Relaxed structures from a DFT study of In on Ge's site at the intrinsic stacking fault on (111) in Ge (Fd-3m)

They can include metastable forms, forms that only their symmetry keeps from distorting, and reference structures, such as a clean host or a free molecule. Many lattices were held, and may come from another functional. Learned potentials proposed many of the starting structures, and made any amorphous part.

A periodic cell with the fault and a point defect at one site (191 Ge and 1 In atoms), relaxed in r2SCAN:
192
Lattice="12.0491 -6.9566 0 0 13.9131 0 0 0 26.2725" pbc="T T T"
Ge 6.018 -3.474 2.43
Ge 10.041 -3.479 2.436
Ge 0.001 -0.001 2.439
Ge 4.018 0 2.436
Ge 8.034 0 2.442
Ge 2.01 3.478 2.435
Ge 6.033 3.482 2.43
Ge 10.042 3.477 2.435
Ge 0.001 6.947 2.429
Ge 4.017 6.956 2.442
Ge 8.033 6.957 2.436
Ge 2.009 10.434 2.436
Ge 8.024 -4.633 3.242
Ge 4.027 2.324 3.242
Ge 0.001 9.264 3.241
Ge 2.011 -1.161 3.256
Ge 6.024 -1.159 3.26
Ge 10.042 -1.162 3.26
Ge 0.001 2.32 3.256
Ge 8.035 2.319 3.26
Ge 2.009 5.795 3.26
Ge 6.027 5.798 3.26
Ge 10.04 5.796 3.256
Ge 4.016 9.276 3.26
Ge 8.021 -4.631 5.693
Ge 2.008 -1.159 5.713
Ge 6.022 -1.158 5.72
Ge 10.042 -1.163 5.72
Ge 0.001 2.317 5.713
Ge 4.029 2.326 5.693
Ge 8.036 2.32 5.72
Ge 2.009 5.793 5.72
Ge 6.028 5.798 5.72
Ge 10.042 5.797 5.713
Ge 0.001 9.26 5.693
Ge 4.014 9.276 5.72
Ge 10.022 -5.786 6.508
Ge 4.013 -2.317 6.543
Ge 8.03 -2.32 6.536
Ge 2.029 1.17 6.508
Ge 6.026 1.162 6.536
Ge 10.044 1.157 6.536
Ge 0.001 4.633 6.543
Ge 4.02 4.636 6.536
Ge 8.037 4.639 6.543
Ge 2.006 8.113 6.536
Ge 6.025 8.119 6.536
Ge 0.001 11.571 6.508
Ge 10.04 -5.797 8.949
Ge 2.009 1.159 8.949
Ge 0 11.593 8.949
Ge 4.012 -2.317 9.003
Ge 8.035 -2.323 8.994
Ge 6.02 1.159 8.994
Ge 10.043 1.163 8.994
Ge 0 4.632 9.002
Ge 4.014 4.633 8.994
Ge 8.037 4.64 9.003
Ge 2.006 8.12 8.994
Ge 6.029 8.115 8.994
Ge 0 -0.001 9.707
Ge 6.023 -3.478 9.822
Ge 10.039 -3.49 9.823
Ge 4.007 0.007 9.823
Ge 8.033 0 9.813
Ge 2.01 3.466 9.823
Ge 6.027 3.479 9.822
Ge 10.052 3.482 9.823
Ge 0 6.954 9.822
Ge 4.016 6.956 9.813
Ge 8.042 6.964 9.823
Ge 1.997 10.438 9.823
Ge 6.015 -3.473 12.298
Ge 10.007 -3.465 12.302
In 0 0 12.277
Ge 4.045 0.021 12.302
Ge 8.032 0 12.286
Ge 10.045 3.443 12.302
Ge 2.041 3.492 12.302
Ge 6.034 3.484 12.298
Ge -0.001 6.945 12.298
Ge 4.016 6.956 12.286
Ge 8.004 6.978 12.302
Ge 2.004 10.399 12.302
Ge 4.002 -2.311 13.118
Ge 8.014 -2.298 13.121
Ge 10.032 1.133 13.121
Ge 6.051 1.165 13.121
Ge 0 4.621 13.118
Ge 8.047 4.646 13.118
Ge 4.034 4.658 13.121
Ge 2.016 8.09 13.121
Ge 5.997 8.121 13.121
Ge 9.954 -5.747 13.162
Ge 2.095 1.209 13.162
Ge 0 11.494 13.162
Ge 10.012 -5.78 15.61
Ge 4.012 -2.316 15.595
Ge 8.03 -2.316 15.595
Ge 2.037 1.176 15.61
Ge 6.028 1.16 15.596
Ge 10.04 1.156 15.595
Ge 0 4.632 15.595
Ge 4.019 4.64 15.595
Ge 8.037 4.64 15.595
Ge 2.01 8.112 15.595
Ge 6.021 8.117 15.596
Ge 0 11.56 15.61
Ge 6.021 -3.476 16.421
Ge 10.038 -3.471 16.437
Ge 0 0 16.388
Ge 4.024 -0.001 16.437
Ge 8.033 0 16.425
Ge 2.011 3.486 16.437
Ge 6.028 3.48 16.42
Ge 10.036 3.472 16.437
Ge 0 6.953 16.42
Ge 4.016 6.956 16.425
Ge 8.025 6.955 16.437
Ge 2.013 10.428 16.437
Ge 0 0 18.849
Ge 6.026 -3.479 18.878
Ge 10.042 -3.471 18.887
Ge 4.023 -0.004 18.887
Ge 8.033 0 18.881
Ge 2.008 3.486 18.887
Ge 6.024 3.478 18.877
Ge 10.034 3.475 18.887
Ge 0.001 6.957 18.877
Ge 4.017 6.956 18.881
Ge 8.027 6.952 18.887
Ge 2.016 10.431 18.887
Ge 8.034 -4.638 19.699
Ge 2.004 -1.157 19.692
Ge 6.029 -1.162 19.705
Ge 10.042 -1.155 19.705
Ge 0 2.314 19.692
Ge 4.016 2.318 19.699
Ge 8.029 2.317 19.705
Ge 2.008 5.802 19.705
Ge 6.021 5.794 19.705
Ge 10.045 5.799 19.692
Ge 0 9.276 19.699
Ge 4.021 9.273 19.705
Ge 8.033 -4.638 22.157
Ge 2.007 -1.159 22.15
Ge 6.028 -1.161 22.16
Ge 10.042 -1.157 22.16
Ge 0.001 2.316 22.15
Ge 4.017 2.319 22.157
Ge 8.031 2.317 22.16
Ge 2.009 5.8 22.16
Ge 6.023 5.795 22.16
Ge 10.044 5.798 22.15
Ge 0.001 9.275 22.157
Ge 4.02 9.274 22.16
Ge 10.042 -5.798 22.975
Ge 4.015 -2.318 22.972
Ge 8.035 -2.32 22.979
Ge 2.008 1.159 22.975
Ge 6.024 1.158 22.979
Ge 10.041 1.161 22.979
Ge 0.001 4.635 22.971
Ge 4.016 4.637 22.979
Ge 8.036 4.639 22.971
Ge 2.009 8.117 22.979
Ge 6.027 8.114 22.979
Ge 0.001 11.595 22.975
Ge 10.042 -5.798 25.432
Ge 4.014 -2.318 25.427
Ge 8.034 -2.319 25.435
Ge 2.009 1.159 25.432
Ge 6.026 1.159 25.435
Ge 10.042 1.159 25.435
Ge 0.001 4.633 25.427
Ge 4.017 4.637 25.435
Ge 8.037 4.639 25.427
Ge 2.009 8.115 25.435
Ge 6.026 8.115 25.435
Ge 0.001 11.594 25.432
Ge 6.021 -3.476 26.247
Ge 6.03 3.481 26.247
Ge 0.001 6.95 26.247
Ge 10.042 -3.479 26.252
Ge 0.001 -0.001 26.254
Ge 4.017 -0.001 26.252
Ge 8.034 0 26.256
Ge 2.009 3.478 26.252
Ge 10.042 3.478 26.252
Ge 4.017 6.956 26.256
Ge 8.034 6.956 26.252
Ge 2.009 10.435 26.252

A periodic cell with the fault and a point defect at one site (191 Ge and 1 In atoms), relaxed in r2SCAN:
192
Lattice="12.0491 -6.9566 0 0 13.9131 0 0 0 26.2725" pbc="T T T"
Ge 6.014 -3.472 2.426
Ge 10.041 -3.481 2.437
Ge 0 0 2.441
Ge 4.014 0 2.437
Ge 8.033 0 2.44
Ge 2.008 3.476 2.436
Ge 6.035 3.484 2.426
Ge 10.042 3.479 2.436
Ge 0 6.944 2.426
Ge 4.016 6.956 2.44
Ge 8.034 6.957 2.436
Ge 2.006 10.436 2.436
Ge 8.019 -4.631 3.236
Ge 4.029 2.326 3.237
Ge 0 9.26 3.236
Ge 2.007 -1.16 3.266
Ge 6.021 -1.158 3.259
Ge 10.04 -1.163 3.259
Ge 0 2.318 3.266
Ge 8.036 2.32 3.259
Ge 2.009 5.793 3.259
Ge 6.027 5.799 3.258
Ge 10.041 5.797 3.266
Ge 4.013 9.277 3.259
Ge 8.017 -4.628 5.685
Ge 2.002 -1.156 5.725
Ge 6.021 -1.156 5.718
Ge 10.041 -1.164 5.718
Ge 0.001 2.312 5.725
Ge 4.033 2.328 5.685
Ge 8.038 2.321 5.718
Ge 2.009 5.792 5.718
Ge 6.029 5.8 5.718
Ge 10.048 5.801 5.725
Ge 0 9.256 5.685
Ge 4.012 9.277 5.718
Ge 10.009 -5.778 6.521
Ge 4.012 -2.316 6.542
Ge 8.027 -2.319 6.535
Ge 2.041 1.178 6.521
Ge 6.028 1.164 6.535
Ge 10.044 1.155 6.535
Ge 0 4.632 6.542
Ge 4.022 4.638 6.535
Ge 8.037 4.64 6.542
Ge 2.006 8.111 6.535
Ge 6.022 8.121 6.535
Ge 0.001 11.557 6.521
Ge 9.957 -5.748 8.954
Ge 4.005 -2.311 9.001
Ge 8.014 -2.301 8.993
Ge 10.036 1.134 8.993
Ge 2.094 1.208 8.954
Ge 6.05 1.167 8.993
Ge 0.001 4.624 9.001
Ge 8.046 4.645 9
Ge 4.036 4.656 8.993
Ge 2.015 8.09 8.993
Ge 6.001 8.124 8.993
Ge 0.001 11.497 8.955
Ge 6.016 -3.473 9.816
Ge 10.009 -3.464 9.807
In 0.001 0 9.822
Ge 4.046 0.021 9.807
Ge 8.033 0 9.818
Ge 10.045 3.443 9.808
Ge 2.041 3.493 9.808
Ge 6.035 3.484 9.816
Ge 0.001 6.946 9.816
Ge 4.017 6.957 9.818
Ge 8.005 6.977 9.808
Ge 2.005 10.4 9.807
Ge 6.024 -3.477 12.291
Ge 10.041 -3.491 12.287
Ge 4.007 0.008 12.287
Ge 8.034 0 12.291
Ge 2.01 3.466 12.288
Ge 6.027 3.479 12.292
Ge 10.054 3.483 12.287
Ge 0.001 6.955 12.292
Ge 4.018 6.957 12.291
Ge 8.044 6.964 12.287
Ge 1.998 10.44 12.287
Ge 0 0 12.392
Ge 4.012 -2.316 13.114
Ge 8.038 -2.321 13.12
Ge 6.021 1.157 13.12
Ge 10.042 1.164 13.12
Ge 0.001 4.632 13.115
Ge 4.013 4.636 13.12
Ge 8.039 4.641 13.114
Ge 2.009 8.121 13.119
Ge 6.03 8.114 13.12
Ge 10.042 -5.797 13.165
Ge 2.008 1.159 13.165
Ge 0.001 11.595 13.165
Ge 10.025 -5.788 15.624
Ge 4.014 -2.317 15.592
Ge 8.033 -2.318 15.595
Ge 2.026 1.169 15.625
Ge 6.026 1.16 15.595
Ge 10.042 1.159 15.595
Ge 0.001 4.634 15.592
Ge 4.018 4.638 15.595
Ge 8.037 4.64 15.592
Ge 2.009 8.115 15.595
Ge 6.025 8.116 15.595
Ge 0.001 11.575 15.625
Ge 6.023 -3.477 16.418
Ge 10.041 -3.471 16.434
Ge 0.001 0 16.417
Ge 4.025 -0.003 16.435
Ge 8.033 0 16.42
Ge 2.01 3.486 16.435
Ge 6.028 3.48 16.418
Ge 10.036 3.473 16.434
Ge 0.001 6.954 16.418
Ge 4.017 6.957 16.419
Ge 8.026 6.954 16.434
Ge 2.015 10.43 16.434
Ge 6.025 -3.478 18.875
Ge 10.042 -3.472 18.886
Ge 0.001 0 18.871
Ge 4.022 -0.004 18.886
Ge 8.033 0 18.876
Ge 2.008 3.484 18.886
Ge 6.025 3.478 18.875
Ge 10.036 3.475 18.886
Ge 0.001 6.956 18.875
Ge 4.017 6.956 18.876
Ge 8.028 6.953 18.885
Ge 2.014 10.432 18.886
Ge 8.033 -4.638 19.697
Ge 2.008 -1.159 19.697
Ge 6.029 -1.162 19.702
Ge 10.041 -1.155 19.702
Ge 0.001 2.317 19.697
Ge 4.017 2.319 19.698
Ge 8.03 2.316 19.702
Ge 2.009 5.801 19.702
Ge 6.021 5.795 19.702
Ge 10.043 5.798 19.696
Ge 0.001 9.275 19.697
Ge 4.021 9.273 19.702
Ge 8.032 -4.638 22.155
Ge 2.007 -1.159 22.153
Ge 6.027 -1.161 22.158
Ge 10.041 -1.157 22.158
Ge 0 2.317 22.153
Ge 4.017 2.319 22.156
Ge 8.031 2.317 22.158
Ge 2.008 5.799 22.158
Ge 6.022 5.796 22.157
Ge 10.042 5.798 22.152
Ge 0 9.275 22.155
Ge 4.018 9.274 22.158
Ge 10.041 -5.798 22.975
Ge 4.015 -2.318 22.971
Ge 8.034 -2.32 22.978
Ge 2.008 1.159 22.976
Ge 6.023 1.158 22.979
Ge 10.041 1.161 22.978
Ge 0 4.636 22.971
Ge 4.015 4.637 22.978
Ge 8.034 4.638 22.97
Ge 2.009 8.117 22.978
Ge 6.026 8.115 22.978
Ge 0 11.594 22.975
Ge 10.041 -5.798 25.432
Ge 4.012 -2.317 25.425
Ge 8.033 -2.32 25.434
Ge 2.007 1.159 25.433
Ge 6.024 1.158 25.435
Ge 10.04 1.159 25.434
Ge -0.001 4.633 25.425
Ge 4.015 4.637 25.434
Ge 8.036 4.639 25.425
Ge 2.008 8.116 25.434
Ge 6.024 8.115 25.434
Ge -0.001 11.594 25.432
Ge 6.018 -3.476 26.245
Ge 6.03 3.481 26.245
Ge 0 6.95 26.245
Ge 10.042 -3.479 26.252
Ge -0.001 -0.001 26.255
Ge 4.015 -0.002 26.253
Ge 8.032 -0.001 26.255
Ge 2.006 3.477 26.253
Ge 10.04 3.479 26.252
Ge 4.016 6.956 26.255
Ge 8.033 6.955 26.252
Ge 2.008 10.436 26.252

A periodic cell with the fault and a point defect at one site (191 Ge and 1 In atoms), relaxed in r2SCAN:
192
Lattice="12.0491 -6.9566 0 0 13.9131 0 0 0 26.2725" pbc="T T T"
Ge 6.022 -3.477 2.441
Ge 10.029 -3.471 2.413
Ge 0.001 0.001 2.434
Ge 4.016 0.001 2.435
Ge 8.031 0.002 2.44
Ge 2.009 3.478 2.435
Ge 6.039 3.487 2.414
Ge 10.044 3.48 2.44
Ge 0 6.954 2.441
Ge 4.017 6.955 2.44
Ge 8.035 6.959 2.44
Ge 2.009 10.421 2.414
Ge 12.029 -4.625 3.231
Ge 4.038 2.332 3.231
Ge 2.009 12.73 3.231
Ge 8.033 -4.634 3.258
Ge 6.023 -1.157 3.262
Ge 10.039 -1.16 3.258
Ge 8.034 2.322 3.258
Ge 2.009 5.795 3.261
Ge 6.028 5.797 3.258
Ge 10.043 5.799 3.261
Ge 0.003 9.274 3.258
Ge 4.014 9.274 3.258
Ge 8.04 -4.64 5.719
Ge 2.009 -1.16 5.676
Ge 6.025 -1.159 5.721
Ge 10.047 -1.164 5.719
Ge 0 2.319 5.676
Ge 4.017 2.319 5.676
Ge 8.027 2.317 5.719
Ge 2.009 5.797 5.721
Ge 6.02 5.793 5.719
Ge 10.041 5.797 5.721
Ge 0.002 9.282 5.719
Ge 4.015 9.283 5.719
Ge 2.009 1.159 6.43
Ge 10.051 -5.796 6.542
Ge 4.011 -2.311 6.542
Ge 8.035 -2.319 6.541
Ge 6.016 1.16 6.542
Ge 10.041 1.159 6.533
Ge 0.005 4.629 6.542
Ge 4.013 4.629 6.542
Ge 8.032 4.637 6.541
Ge 2.009 8.118 6.541
Ge 6.025 8.116 6.533
Ge 0.005 11.602 6.542
Ge 4.048 -2.334 9.004
Ge 8.044 -2.325 9
Ge 6.053 1.139 9.004
In 2.01 1.159 8.988
Ge 10.042 1.159 8.989
Ge 8.022 4.631 9
Ge 12.018 4.623 9.004
Ge 0.004 4.671 9.004
Ge 4.013 4.671 9.005
Ge 2.009 8.128 9
Ge 6.025 8.116 8.989
Ge 10.013 8.096 9.004
Ge 10.055 -3.487 9.818
Ge 8.06 -0.005 9.817
Ge 12.041 0.025 9.816
Ge 6.01 3.469 9.818
Ge 10.024 3.458 9.816
Ge 4.025 6.981 9.816
Ge 8.007 6.951 9.816
Ge 6.043 10.414 9.816
Ge 2.008 10.451 9.818
Ge 4.104 -0.051 9.858
Ge 2.009 3.578 9.858
Ge 11.963 6.907 9.858
Ge 10.047 -3.482 12.294
Ge 4.046 -0.018 12.307
Ge 8.037 -0.001 12.292
Ge 2.008 3.512 12.306
Ge 6.019 3.474 12.294
Ge 10.038 3.475 12.292
Ge 12.019 6.939 12.306
Ge -0.001 6.96 12.292
Ge 4.017 6.96 12.292
Ge 8.029 6.955 12.292
Ge 2.008 10.441 12.294
Ge 6.028 10.431 12.292
Ge 8.037 -2.322 13.122
Ge 12.044 -2.312 13.14
Ge 2.008 1.159 13.087
Ge 6.033 1.159 13.14
Ge 10.041 1.159 13.127
Ge 4.021 4.644 13.14
Ge 8.028 4.635 13.122
Ge 12.045 4.629 13.139
Ge 2.008 8.12 13.122
Ge 6.024 8.115 13.126
Ge 10.032 8.117 13.139
Ge 4.02 11.586 13.14
Ge 8.033 -2.319 15.597
Ge 12.044 -2.314 15.607
Ge 2.008 1.159 15.567
Ge 6.031 1.161 15.608
Ge 10.041 1.16 15.599
Ge 4.021 4.642 15.607
Ge 8.033 4.638 15.597
Ge 2.008 8.116 15.597
Ge 6.024 8.116 15.599
Ge 10.034 8.118 15.607
Ge -0.001 11.587 15.607
Ge 4.018 11.587 15.608
Ge 6.028 -3.481 16.427
Ge 10.039 -3.477 16.431
Ge 0.003 0.002 16.414
Ge 4.013 0.001 16.414
Ge 8.036 -0.002 16.427
Ge 2.008 3.474 16.414
Ge 6.027 3.479 16.431
Ge 10.038 3.477 16.427
Ge 0 6.96 16.427
Ge 4.016 6.96 16.427
Ge 8.03 6.954 16.427
Ge 2.008 10.432 16.431
Ge 6.026 -3.479 18.88
Ge 10.039 -3.477 18.884
Ge 0.002 0.002 18.87
Ge 4.014 0.001 18.87
Ge 8.034 -0.001 18.88
Ge 2.008 3.476 18.87
Ge 6.026 3.479 18.883
Ge 10.039 3.477 18.88
Ge 0 6.959 18.88
Ge 4.016 6.959 18.88
Ge 8.031 6.956 18.88
Ge 2.008 10.434 18.884
Ge 8.033 -4.639 19.701
Ge 2.008 -1.158 19.696
Ge 6.022 -1.158 19.692
Ge 10.042 -1.158 19.701
Ge 0.001 2.319 19.696
Ge 4.015 2.318 19.696
Ge 8.033 2.318 19.701
Ge 12.048 2.32 19.701
Ge 2.008 5.794 19.692
Ge 6.023 5.798 19.701
Ge 10.043 5.799 19.691
Ge 4.017 9.276 19.701
Ge 6.022 -1.157 22.148
Ge 2.008 5.795 22.148
Ge 10.044 5.799 22.147
Ge 8.032 -4.637 22.157
Ge 2.008 -1.158 22.154
Ge 10.041 -1.158 22.157
Ge 0.001 2.319 22.154
Ge 4.016 2.319 22.154
Ge 8.034 2.319 22.157
Ge 6.025 5.799 22.157
Ge -0.001 9.275 22.157
Ge 4.017 9.275 22.157
Ge 10.041 -5.797 22.973
Ge 4.017 -2.318 22.973
Ge 8.028 -2.316 22.969
Ge 2.008 1.16 22.975
Ge 6.025 1.159 22.973
Ge 10.041 1.16 22.979
Ge 0.001 4.639 22.973
Ge 4.016 4.639 22.973
Ge 8.037 4.641 22.969
Ge 2.008 8.111 22.969
Ge 6.025 8.116 22.979
Ge 0 11.595 22.973
Ge 10.041 -5.796 25.429
Ge 4.017 -2.319 25.43
Ge 8.025 -2.314 25.423
Ge 2.009 1.16 25.433
Ge 6.026 1.161 25.429
Ge 10.041 1.16 25.435
Ge 0 4.639 25.429
Ge 4.017 4.639 25.429
Ge 8.041 4.643 25.423
Ge 2.009 8.108 25.424
Ge 6.025 8.117 25.435
Ge 0 11.594 25.429
Ge 10.032 -3.472 26.235
Ge 6.034 3.484 26.235
Ge 2.008 10.425 26.235
Ge 6.023 -3.477 26.254
Ge -0.001 0 26.251
Ge 4.018 0 26.251
Ge 8.032 0.002 26.254
Ge 2.009 3.481 26.251
Ge 10.042 3.48 26.254
Ge 0 6.956 26.254
Ge 4.017 6.956 26.254
Ge 8.034 6.958 26.254

A periodic cell with the fault and a point defect at one site (191 Ge and 1 In atoms), relaxed in r2SCAN:
192
Lattice="12.0491 -6.9566 0 0 13.9131 0 0 0 26.2725" pbc="T T T"
Ge 6.034 -3.484 2.441
In 0 0 2.434
Ge 8.033 0 2.438
Ge 6.015 3.473 2.442
Ge 0 6.968 2.442
Ge 4.017 6.957 2.438
Ge 10.044 -3.445 2.451
Ge 4.044 -0.019 2.451
Ge 2.006 3.512 2.451
Ge 10.011 3.464 2.451
Ge 8.005 6.938 2.451
Ge 2.038 10.421 2.451
Ge 8.045 -4.644 3.254
Ge 2.09 -1.206 3.296
Ge 6.049 -1.166 3.256
Ge 10.034 -1.135 3.256
Ge 4.005 2.312 3.255
Ge 8.015 2.301 3.256
Ge 0 2.414 3.296
Ge 2.015 5.822 3.257
Ge 6 5.791 3.256
Ge 9.959 5.75 3.296
Ge 0 9.289 3.255
Ge 4.034 9.258 3.256
Ge 8.036 -4.639 5.714
Ge 2.04 -1.177 5.732
Ge 6.027 -1.163 5.718
Ge 10.043 -1.154 5.718
Ge 4.013 2.318 5.715
Ge 8.028 2.32 5.718
Ge 0 2.356 5.732
Ge 2.006 5.802 5.718
Ge 6.022 5.793 5.718
Ge 10.009 5.779 5.732
Ge 0 9.28 5.715
Ge 4.021 9.276 5.718
Ge 10.047 -5.8 6.528
Ge 8.037 -2.319 6.536
Ge 2.003 1.157 6.529
Ge 6.022 1.157 6.537
Ge 10.04 1.164 6.537
Ge 4.013 4.637 6.537
Ge 2.01 8.12 6.537
Ge 6.027 8.114 6.536
Ge 0 11.601 6.528
Ge 4.032 -2.327 6.568
Ge 8.017 4.629 6.568
Ge 0 4.656 6.568
Ge 10.041 -5.796 8.985
Ge 4.031 -2.326 9.013
Ge 8.036 -2.319 8.993
Ge 2.008 1.16 8.985
Ge 6.022 1.158 8.993
Ge 10.04 1.164 8.993
Ge 4.013 4.638 8.993
Ge 8.018 4.63 9.013
Ge 0 4.655 9.013
Ge 2.009 8.12 8.993
Ge 6.027 8.115 8.993
Ge 0 11.595 8.985
Ge 6.036 -3.484 9.831
Ge 10.043 -3.478 9.819
Ge 0 0.001 9.814
Ge 4.015 -0.001 9.819
Ge 8.033 0.001 9.818
Ge 2.006 3.479 9.819
Ge 6.013 3.473 9.831
Ge 10.04 3.481 9.819
Ge 0 6.97 9.831
Ge 4.016 6.958 9.818
Ge 8.034 6.956 9.819
Ge 2.009 10.438 9.819
Ge 6.03 -3.48 12.3
Ge 10.04 -3.478 12.291
Ge 0 0.001 12.288
Ge 4.016 0.002 12.292
Ge 8.033 0.001 12.291
Ge 2.009 3.479 12.292
Ge 6.019 3.477 12.3
Ge 10.042 3.48 12.292
Ge 0 6.964 12.3
Ge 4.016 6.958 12.291
Ge 8.033 6.959 12.291
Ge 2.007 10.436 12.291
Ge 10.042 -5.796 13.123
Ge 4.017 -2.318 13.118
Ge 8.035 -2.316 13.126
Ge 2.007 1.16 13.123
Ge 6.024 1.158 13.126
Ge 10.038 1.163 13.126
Ge 0 4.639 13.118
Ge 4.013 4.64 13.126
Ge 8.032 4.639 13.118
Ge 2.011 8.119 13.126
Ge 6.025 8.114 13.126
Ge 0 11.596 13.123
Ge 10.041 -5.796 15.595
Ge 4.014 -2.316 15.589
Ge 8.033 -2.316 15.597
Ge 2.008 1.161 15.595
Ge 6.025 1.16 15.597
Ge 10.04 1.161 15.597
Ge 0 4.636 15.589
Ge 4.016 4.64 15.597
Ge 8.035 4.64 15.589
Ge 2.009 8.117 15.597
Ge 6.024 8.116 15.597
Ge 0 11.596 15.595
Ge 6.021 -3.475 16.414
Ge 10.042 -3.477 16.42
Ge 0 0.001 16.422
Ge 4.016 0.001 16.42
Ge 8.033 0.001 16.424
Ge 2.007 3.48 16.42
Ge 6.028 3.482 16.415
Ge 10.04 3.48 16.42
Ge 0 6.953 16.415
Ge 4.016 6.958 16.424
Ge 8.033 6.957 16.42
Ge 2.009 10.437 16.42
Ge 6.018 -3.473 18.867
Ge 10.04 -3.477 18.873
Ge 0 0.001 18.877
Ge 4.017 0.002 18.873
Ge 8.033 0.001 18.879
Ge 2.009 3.48 18.874
Ge 6.031 3.484 18.867
Ge 10.041 3.479 18.873
Ge 0 6.95 18.867
Ge 4.016 6.958 18.879
Ge 8.032 6.958 18.873
Ge 2.008 10.436 18.873
Ge 8.024 -4.631 19.68
Ge 2.01 -1.159 19.696
Ge 6.023 -1.157 19.698
Ge 10.041 -1.159 19.698
Ge 0 2.322 19.696
Ge 4.025 2.325 19.68
Ge 8.034 2.321 19.698
Ge 2.008 5.797 19.698
Ge 6.026 5.799 19.698
Ge 10.039 5.798 19.696
Ge 0 9.267 19.68
Ge 4.015 9.277 19.698
Ge 8.02 -4.629 22.131
Ge 4.029 2.327 22.131
Ge 0 9.262 22.131
Ge 2.007 -1.158 22.152
Ge 6.023 -1.157 22.156
Ge 10.04 -1.16 22.156
Ge 0 2.319 22.152
Ge 8.035 2.32 22.156
Ge 2.009 5.796 22.156
Ge 6.026 5.799 22.156
Ge 10.042 5.799 22.152
Ge 4.014 9.277 22.156
Ge 10.02 -5.784 22.948
Ge 2.029 1.172 22.949
Ge 0 11.571 22.949
Ge 4.015 -2.317 22.978
Ge 8.031 -2.319 22.975
Ge 6.025 1.163 22.975
Ge 10.043 1.159 22.975
Ge 0 4.637 22.978
Ge 4.018 4.638 22.975
Ge 8.034 4.64 22.978
Ge 2.006 8.116 22.975
Ge 6.024 8.119 22.975
Ge 10.04 -5.796 25.392
Ge 4.016 -2.318 25.437
Ge 8.039 -2.322 25.435
Ge 2.009 1.161 25.393
Ge 6.018 1.157 25.435
Ge 10.041 1.167 25.435
Ge 0 4.638 25.437
Ge 4.011 4.634 25.435
Ge 8.034 4.639 25.437
Ge 2.008 8.124 25.436
Ge 6.031 8.113 25.435
Ge 0 11.594 25.393
Ge 0 0.001 26.146
Ge 6.027 -3.479 26.254
Ge 10.045 -3.486 26.259
Ge 4.007 0.001 26.259
Ge 8.033 0 26.251
Ge 2.004 3.47 26.259
Ge 6.023 3.478 26.254
Ge 10.046 3.487 26.259
Ge 0 6.959 26.255
Ge 4.016 6.957 26.251
Ge 8.042 6.958 26.258
Ge 2.003 10.444 26.259
